Relaxed surfaces of Ti3NaW2N6 (R-3m)

Miller indices refer to the conventional cell with roughly a = 2.9 Å, c = 48.2 Å. A slab's termination, or an adsorbate's site, needn't be the most stable one. Unless it was free, the lattice is the bulk crystal's, which may come from another functional.

A (0001) slab (12 N, 2 Na, 6 Ti and 4 W atoms), relaxed in RPBE:
24
Lattice="2.9722 0 0 0 5.1479 0 0 0 31.1076" pbc="T T F"
Na 0 5.14 7.598
N 1.486 0.854 9.195
N 0 3.438 9.223
W 0 1.727 10.386
W 1.486 4.282 10.425
N 1.486 0.867 11.749
N 0 3.425 11.766
Ti 0 0.002 13.102
Ti 1.486 2.571 13.111
N 0 1.715 14.289
N 1.486 4.291 14.286
Ti 1.486 0.858 15.554
Ti 0 3.432 15.554
N 0 0.001 16.819
N 1.486 2.572 16.822
Ti 0 1.714 18.005
Ti 1.486 4.293 17.997
N 0 3.439 19.341
N 1.486 0.849 19.359
W 1.486 2.582 20.682
W 0 5.137 20.722
N 1.486 0.862 21.913
N 0 3.426 21.884
Na 0 1.724 23.51

A (0001) slab with H added as an adsorbate (1 H, 48 N, 8 Na, 24 Ti and 16 W atoms), relaxed in RPBE with the first 52 atoms held:
97
Lattice="5.9443 5.1479 0 -5.9443 5.1479 0 0 0 31.1076" pbc="T T F"
Na -2.972 5.14 6.348
Na 0 5.14 6.348
Na 2.972 5.14 6.348
Na 0 10.288 6.348
N -4.458 6.002 7.945
N -1.486 6.002 7.945
N 1.486 6.002 7.945
N 4.458 6.002 7.945
N -2.972 3.438 7.973
N 0 3.438 7.973
N 2.972 3.438 7.973
N 0 8.586 7.973
W 0 1.727 9.136
W -2.972 6.875 9.136
W 0 6.875 9.136
W 2.972 6.875 9.136
W -4.458 4.282 9.175
W -1.486 4.282 9.175
W 1.486 4.282 9.175
W 4.458 4.282 9.175
N -2.972 3.425 10.516
N 0 3.425 10.516
N 2.972 3.425 10.516
N -4.458 6.015 10.499
N -1.486 6.015 10.499
N 1.486 6.015 10.499
N 4.458 6.015 10.499
N 0 8.573 10.516
Ti 0 0.002 11.852
Ti -1.486 2.571 11.861
Ti 1.486 2.571 11.861
Ti -2.972 5.15 11.852
Ti 0 5.15 11.852
Ti 2.972 5.15 11.852
Ti -1.486 7.719 11.861
Ti 1.486 7.719 11.861
N 0 1.715 13.039
N -4.458 4.291 13.036
N -1.486 4.291 13.036
N 1.486 4.291 13.036
N 4.458 4.291 13.036
N -2.972 6.863 13.039
N 0 6.863 13.039
N 2.972 6.863 13.039
Ti -2.972 3.432 14.304
Ti 0 3.432 14.304
Ti 2.972 3.432 14.304
Ti -4.458 6.006 14.304
Ti -1.486 6.006 14.304
Ti 1.486 6.006 14.304
Ti 4.458 6.006 14.304
Ti 0 8.58 14.304
N 0 0.005 15.57
N -1.487 2.574 15.57
N 1.487 2.574 15.57
N -2.969 5.146 15.568
N 0 5.15 15.569
N 2.969 5.146 15.568
N -1.486 7.723 15.565
N 1.486 7.723 15.565
Ti 0 1.727 16.747
Ti -4.458 4.29 16.735
Ti -1.48 4.289 16.744
Ti 1.48 4.289 16.744
Ti 4.458 4.29 16.735
Ti -2.968 6.859 16.737
Ti 0 6.871 16.741
Ti 2.968 6.859 16.737
N -2.974 3.438 18.103
N 0 3.438 18.15
N 2.974 3.438 18.103
N -4.448 6.003 18.108
N -1.491 6.008 18.116
N 1.491 6.008 18.116
N 4.448 6.003 18.108
N 0 8.578 18.101
W 0 0.001 19.435
W -1.507 2.565 19.442
W 1.507 2.565 19.442
W -2.971 5.141 19.474
W 2.971 5.141 19.474
W 0 5.177 19.455
W -1.49 7.73 19.452
W 1.49 7.73 19.452
N -2.973 3.435 20.65
N 2.973 3.435 20.65
N 0 3.433 20.651
N -4.475 6.001 20.662
N -1.495 6.013 20.673
N 1.495 6.013 20.673
N 4.475 6.001 20.662
N 0 8.576 20.656
H 0 3.444 21.673
Na 0 6.767 22.289
Na -3.09 6.935 22.283
Na 3.09 6.935 22.283
Na 0 10.181 22.39

A (0001) slab (48 N, 8 Na, 24 Ti and 16 W atoms), relaxed in RPBE with the first 52 atoms held:
96
Lattice="5.9443 5.1479 0 -5.9443 5.1479 0 0 0 31.1076" pbc="T T F"
Na -2.972 5.14 6.348
Na 0 5.14 6.348
Na 2.972 5.14 6.348
Na 0 10.288 6.348
N -4.458 6.002 7.945
N -1.486 6.002 7.945
N 1.486 6.002 7.945
N 4.458 6.002 7.945
N -2.972 3.438 7.973
N 0 3.438 7.973
N 2.972 3.438 7.973
N 0 8.586 7.973
W 0 1.727 9.136
W -2.972 6.875 9.136
W 0 6.875 9.136
W 2.972 6.875 9.136
W -4.458 4.282 9.175
W -1.486 4.282 9.175
W 1.486 4.282 9.175
W 4.458 4.282 9.175
N -2.972 3.425 10.516
N 0 3.425 10.516
N 2.972 3.425 10.516
N -4.458 6.015 10.499
N -1.486 6.015 10.499
N 1.486 6.015 10.499
N 4.458 6.015 10.499
N 0 8.573 10.516
Ti 0 0.002 11.852
Ti -1.486 2.571 11.861
Ti 1.486 2.571 11.861
Ti -2.972 5.15 11.852
Ti 0 5.15 11.852
Ti 2.972 5.15 11.852
Ti -1.486 7.719 11.861
Ti 1.486 7.719 11.861
N 0 1.715 13.039
N -4.458 4.291 13.036
N -1.486 4.291 13.036
N 1.486 4.291 13.036
N 4.458 4.291 13.036
N -2.972 6.863 13.039
N 0 6.863 13.039
N 2.972 6.863 13.039
Ti -2.972 3.432 14.304
Ti 0 3.432 14.304
Ti 2.972 3.432 14.304
Ti -4.458 6.006 14.304
Ti -1.486 6.006 14.304
Ti 1.486 6.006 14.304
Ti 4.458 6.006 14.304
Ti 0 8.58 14.304
N 0 0.001 15.57
N -1.486 2.574 15.571
N 1.486 2.574 15.571
N -2.973 5.15 15.57
N 0 5.149 15.57
N 2.973 5.15 15.57
N -1.486 7.721 15.572
N 1.486 7.721 15.572
Ti 0 1.717 16.748
Ti -4.457 4.289 16.747
Ti -1.487 4.293 16.745
Ti 1.487 4.293 16.745
Ti 4.457 4.289 16.747
Ti -2.975 6.865 16.754
Ti 0 6.861 16.756
Ti 2.975 6.865 16.754
N -2.967 3.438 18.093
N 0 3.438 18.089
N 2.967 3.438 18.093
N -4.451 6.009 18.101
N -1.486 6.001 18.108
N 1.486 6.001 18.108
N 4.451 6.009 18.101
N 0 8.578 18.092
W -1.489 7.729 19.438
W 1.489 7.729 19.438
W 0 10.293 19.428
W -1.475 2.583 19.451
W 1.475 2.583 19.451
W -2.974 5.143 19.466
W 0 5.14 19.466
W 2.974 5.143 19.466
N -2.978 3.441 20.63
N 0 3.43 20.626
N 2.978 3.441 20.63
N 0 8.562 20.647
N -4.476 5.998 20.653
N -1.507 6.018 20.661
N 1.507 6.018 20.661
N 4.476 5.998 20.653
Na 0 6.614 22.305
Na -3.157 7.011 22.286
Na 3.157 7.011 22.286
Na 0 10.175 22.374

A (0001) slab with OH added as an adsorbate (1 H, 48 N, 8 Na, 1 O, 24 Ti and 16 W atoms), relaxed in RPBE with the first 52 atoms held:
98
Lattice="5.9443 5.1479 0 -5.9443 5.1479 0 0 0 31.1076" pbc="T T F"
Na -2.972 5.14 6.348
Na 0 5.14 6.348
Na 2.972 5.14 6.348
Na 0 10.288 6.348
N -4.458 6.002 7.945
N -1.486 6.002 7.945
N 1.486 6.002 7.945
N 4.458 6.002 7.945
N -2.972 3.438 7.973
N 0 3.438 7.973
N 2.972 3.438 7.973
N 0 8.586 7.973
W 0 1.727 9.136
W -2.972 6.875 9.136
W 0 6.875 9.136
W 2.972 6.875 9.136
W -4.458 4.282 9.175
W -1.486 4.282 9.175
W 1.486 4.282 9.175
W 4.458 4.282 9.175
N -2.972 3.425 10.516
N 0 3.425 10.516
N 2.972 3.425 10.516
N -4.458 6.015 10.499
N -1.486 6.015 10.499
N 1.486 6.015 10.499
N 4.458 6.015 10.499
N 0 8.573 10.516
Ti 0 0.002 11.852
Ti -1.486 2.571 11.861
Ti 1.486 2.571 11.861
Ti -2.972 5.15 11.852
Ti 0 5.15 11.852
Ti 2.972 5.15 11.852
Ti -1.486 7.719 11.861
Ti 1.486 7.719 11.861
N 0 1.715 13.039
N -4.458 4.291 13.036
N -1.486 4.291 13.036
N 1.486 4.291 13.036
N 4.458 4.291 13.036
N -2.972 6.863 13.039
N 0 6.863 13.039
N 2.972 6.863 13.039
Ti -2.972 3.432 14.304
Ti 0 3.432 14.304
Ti 2.972 3.432 14.304
Ti -4.458 6.006 14.304
Ti -1.486 6.006 14.304
Ti 1.486 6.006 14.304
Ti 4.458 6.006 14.304
Ti 0 8.58 14.304
N -0.001 0.002 15.571
N -1.486 2.575 15.572
N 1.486 2.574 15.571
N -2.971 5.15 15.571
N 0.001 5.148 15.57
N 2.971 5.148 15.57
N -1.486 7.723 15.572
N 1.486 7.722 15.571
Ti -4.458 4.291 16.739
Ti -1.482 4.292 16.748
Ti 4.454 4.292 16.748
Ti 0.002 1.721 16.756
Ti 1.486 4.289 16.758
Ti -2.975 6.869 16.756
Ti -0.002 6.861 16.753
Ti 2.974 6.861 16.753
N -2.965 3.431 18.085
N 0.009 3.43 18.101
N 2.963 3.43 18.101
N -4.458 6.024 18.102
N -1.472 6.008 18.11
N 1.486 6 18.11
N 4.444 6.008 18.11
N -0.007 8.579 18.085
W -2.971 5.147 19.422
W 5.943 5.147 19.422
W 1.486 7.732 19.421
W -1.476 2.579 19.454
W 1.486 2.575 19.506
W 0 5.142 19.477
W 2.972 5.142 19.477
W -1.496 7.727 19.454
N -2.97 3.439 20.615
N -0.008 3.43 20.627
N 2.98 3.43 20.627
N -0.002 8.587 20.615
N -4.458 5.978 20.654
N -1.498 6.003 20.668
N 1.486 6.025 20.658
N 4.47 6.003 20.668
Na 0.009 6.981 22.313
Na 2.963 6.981 22.313
Na -2.977 4.996 22.405
Na 0.005 10.144 22.405
O 1.486 8.557 23.593
H 1.486 8.53 24.564

A (0001) slab with OH added as an adsorbate (1 H, 48 N, 8 Na, 1 O, 24 Ti and 16 W atoms), relaxed in RPBE with the first 52 atoms held:
98
Lattice="5.9443 5.1479 0 -5.9443 5.1479 0 0 0 31.1076" pbc="T T F"
Na -2.972 5.14 6.348
Na 0 5.14 6.348
Na 2.972 5.14 6.348
Na 0 10.288 6.348
N -4.458 6.002 7.945
N -1.486 6.002 7.945
N 1.486 6.002 7.945
N 4.458 6.002 7.945
N -2.972 3.438 7.973
N 0 3.438 7.973
N 2.972 3.438 7.973
N 0 8.586 7.973
W 0 1.727 9.136
W -2.972 6.875 9.136
W 0 6.875 9.136
W 2.972 6.875 9.136
W -4.458 4.282 9.175
W -1.486 4.282 9.175
W 1.486 4.282 9.175
W 4.458 4.282 9.175
N -2.972 3.425 10.516
N 0 3.425 10.516
N 2.972 3.425 10.516
N -4.458 6.015 10.499
N -1.486 6.015 10.499
N 1.486 6.015 10.499
N 4.458 6.015 10.499
N 0 8.573 10.516
Ti 0 0.002 11.852
Ti -1.486 2.571 11.861
Ti 1.486 2.571 11.861
Ti -2.972 5.15 11.852
Ti 0 5.15 11.852
Ti 2.972 5.15 11.852
Ti -1.486 7.719 11.861
Ti 1.486 7.719 11.861
N 0 1.715 13.039
N -4.458 4.291 13.036
N -1.486 4.291 13.036
N 1.486 4.291 13.036
N 4.458 4.291 13.036
N -2.972 6.863 13.039
N 0 6.863 13.039
N 2.972 6.863 13.039
Ti -2.972 3.432 14.304
Ti 0 3.432 14.304
Ti 2.972 3.432 14.304
Ti -4.458 6.006 14.304
Ti -1.486 6.006 14.304
Ti 1.486 6.006 14.304
Ti 4.458 6.006 14.304
Ti 0 8.58 14.304
N 0.001 0.002 15.572
N -1.486 2.575 15.574
N 1.486 2.573 15.572
N -2.972 5.149 15.571
N 0 5.149 15.571
N 2.971 5.15 15.572
N -1.486 7.723 15.572
N 1.486 7.721 15.572
Ti -4.458 4.287 16.749
Ti 1.485 4.287 16.749
Ti 4.458 4.296 16.745
Ti 0 1.717 16.754
Ti -1.486 4.293 16.751
Ti -2.973 6.863 16.75
Ti 0.001 6.863 16.75
Ti 2.972 6.865 16.754
N -2.977 3.438 18.101
N 0.005 3.438 18.101
N 2.963 3.44 18.09
N -4.457 6.011 18.101
N -1.486 5.989 18.108
N 1.485 6.011 18.101
N 4.458 5.999 18.102
N 0.009 8.588 18.09
W -1.486 2.576 19.433
W -1.486 7.721 19.405
W 1.492 2.581 19.461
W 2.972 5.144 19.46
W -2.978 5.154 19.467
W 0.006 5.154 19.467
W 1.481 7.729 19.461
W 0 10.292 19.46
N -2.972 3.429 20.641
N 0 3.429 20.641
N 2.979 3.432 20.627
N -4.453 6.009 20.636
N 1.48 6.009 20.636
N 4.458 6.003 20.645
N -0.007 8.58 20.627
N -1.486 6.029 20.664
Na -1.486 7.926 22.322
Na 0.107 1.654 22.365
Na -1.486 4.315 22.35
Na 2.865 6.802 22.365
O -1.486 2.517 23.791
H -1.486 2.525 24.757

A (0001) slab (48 N, 8 Na, 24 Ti and 16 W atoms), relaxed in RPBE with the first 52 atoms held:
96
Lattice="5.9443 5.1479 0 -5.9443 5.1479 0 0 0 31.1076" pbc="T T F"
Na -2.972 5.14 6.348
Na 0 5.14 6.348
Na 2.972 5.14 6.348
Na 0 10.288 6.348
N -4.458 6.002 7.945
N -1.486 6.002 7.945
N 1.486 6.002 7.945
N 4.458 6.002 7.945
N -2.972 3.438 7.973
N 0 3.438 7.973
N 2.972 3.438 7.973
N 0 8.586 7.973
W 0 1.727 9.136
W -2.972 6.875 9.136
W 0 6.875 9.136
W 2.972 6.875 9.136
W -4.458 4.282 9.175
W -1.486 4.282 9.175
W 1.486 4.282 9.175
W 4.458 4.282 9.175
N -2.972 3.425 10.516
N 0 3.425 10.516
N 2.972 3.425 10.516
N -4.458 6.015 10.499
N -1.486 6.015 10.499
N 1.486 6.015 10.499
N 4.458 6.015 10.499
N 0 8.573 10.516
Ti 0 0.002 11.852
Ti -1.486 2.571 11.861
Ti 1.486 2.571 11.861
Ti -2.972 5.15 11.852
Ti 0 5.15 11.852
Ti 2.972 5.15 11.852
Ti -1.486 7.719 11.861
Ti 1.486 7.719 11.861
N 0 1.715 13.039
N -4.458 4.291 13.036
N -1.486 4.291 13.036
N 1.486 4.291 13.036
N 4.458 4.291 13.036
N -2.972 6.863 13.039
N 0 6.863 13.039
N 2.972 6.863 13.039
Ti -2.972 3.432 14.304
Ti 0 3.432 14.304
Ti 2.972 3.432 14.304
Ti -4.458 6.006 14.304
Ti -1.486 6.006 14.304
Ti 1.486 6.006 14.304
Ti 4.458 6.006 14.304
Ti 0 8.58 14.304
N 0 0 15.57
N -1.486 2.574 15.571
N 1.486 2.574 15.572
N 0 5.148 15.57
N 2.972 5.15 15.571
N -2.972 5.15 15.572
N -1.486 7.722 15.572
N 1.486 7.722 15.571
Ti -4.46 4.289 16.749
Ti -1.484 4.289 16.749
Ti 1.486 4.293 16.749
Ti 4.458 4.293 16.749
Ti -0.002 1.713 16.751
Ti -2.972 6.867 16.751
Ti 0.002 6.861 16.751
Ti 2.972 6.867 16.754
N -2.972 3.424 18.099
N -0.006 3.445 18.09
N 2.972 3.437 18.095
N -4.468 6.002 18.097
N -1.476 6.002 18.097
N 1.481 6.003 18.101
N 4.463 6.003 18.101
N 0.006 8.593 18.09
W -1.482 2.576 19.449
W 1.488 2.576 19.427
W -2.972 5.152 19.429
W -1.488 7.724 19.427
W 1.482 7.724 19.449
W 0.002 0.005 19.481
W 2.972 5.139 19.455
W -0.002 5.153 19.481
N -0.014 3.437 20.622
N 1.479 6.002 20.643
N 4.466 6.002 20.643
N 0.014 8.585 20.622
N -2.972 3.425 20.652
N 2.972 3.419 20.659
N -4.444 6.023 20.658
N -1.5 6.023 20.658
Na 2.972 6.735 22.265
Na 1.23 2.765 22.404
Na -2.972 5.018 22.382
Na -1.23 7.913 22.404
